Relaxed surfaces of ThNAu (R-3m)

Miller indices refer to the conventional cell with roughly a = 4.0 Å, c = 27.1 Å. A slab's termination, or an adsorbate's site, needn't be the most stable one. Unless it was free, the lattice is the bulk crystal's, which may come from another functional.

A (11-20) slab (12 Au, 12 N and 12 Th atoms), relaxed in r2SCAN+rVV10:
36
Lattice="6.966 0 0 2.322 8.8266 0 0 0 25.6745" pbc="T T F"
Au 4.663 0.822 7.734
Au 4.625 8.005 7.734
Th 7.023 3.018 7.969
N 2.238 3.567 7.992
N 7.05 5.26 7.992
Th 2.265 5.808 7.969
Au 1.163 0.76 9.736
Au 8.125 8.067 9.736
Th 3.481 2.914 9.808
N 5.823 3.494 9.841
N 3.465 5.332 9.841
Th 5.807 5.913 9.808
Au 4.669 0.734 11.805
Th 6.983 2.942 11.848
N 2.327 3.5 11.83
N 6.961 5.326 11.83
Th 2.304 5.885 11.848
Au 4.619 8.093 11.805
Th 3.5 2.942 13.826
N 5.81 3.5 13.844
N 3.478 5.326 13.844
Th 5.787 5.885 13.826
Au 1.186 0.734 13.87
Au 8.102 8.093 13.87
N 2.34 3.494 15.834
N 6.948 5.332 15.834
Au 4.646 0.76 15.939
Th 6.964 2.914 15.866
Th 2.324 5.913 15.866
Au 4.642 8.067 15.939
Th 3.54 3.018 17.705
N 5.721 3.567 17.682
N 3.567 5.26 17.682
Th 5.748 5.808 17.705
Au 1.18 0.822 17.94
Au 8.108 8.005 17.94

A (11-20) slab (18 Au, 18 N and 18 Th atoms), relaxed in r2SCAN+rVV10 with the first 18 atoms held:
54
Lattice="6.966 0 0 2.322 8.8266 0 0 0 31.7072" pbc="T T F"
Au 1.161 0.769 13.843
Th 3.483 2.954 13.843
N 5.805 3.512 13.843
N 3.483 5.315 13.843
Th 5.805 5.873 13.843
Au 8.127 8.058 13.843
Au 4.644 0.769 15.854
Th 6.966 2.954 15.854
N 2.322 3.512 15.854
N 6.966 5.315 15.854
Th 2.322 5.873 15.854
Au 4.644 8.058 15.854
Au 1.161 0.769 17.865
Th 3.483 2.954 17.865
N 5.805 3.512 17.865
N 3.483 5.315 17.865
Th 5.805 5.873 17.865
Au 8.127 8.058 17.865
Au 4.665 0.819 7.737
Au 4.623 8.008 7.737
Th 7.022 3.019 7.968
N 2.236 3.567 7.995
N 7.052 5.26 7.995
Th 2.266 5.808 7.968
Au 1.164 0.758 9.743
Au 8.124 8.069 9.743
Th 3.481 2.913 9.811
N 5.822 3.497 9.838
N 3.466 5.33 9.838
Th 5.807 5.914 9.811
Au 4.668 0.736 11.817
Th 6.98 2.944 11.844
N 2.326 3.501 11.833
N 6.961 5.326 11.833
Th 2.308 5.883 11.844
Au 4.62 8.09 11.817
Au 4.668 0.736 19.891
Th 6.98 2.944 19.863
N 2.326 3.501 19.874
N 6.961 5.326 19.874
Th 2.308 5.883 19.863
Au 4.62 8.09 19.891
Th 3.481 2.913 21.897
N 5.822 3.497 21.869
N 3.466 5.33 21.869
Th 5.807 5.914 21.897
Au 1.164 0.758 21.964
Au 8.124 8.069 21.964
Th 7.022 3.019 23.739
N 2.236 3.567 23.712
N 7.052 5.26 23.712
Th 2.266 5.808 23.739
Au 4.665 0.819 23.97
Au 4.623 8.008 23.97
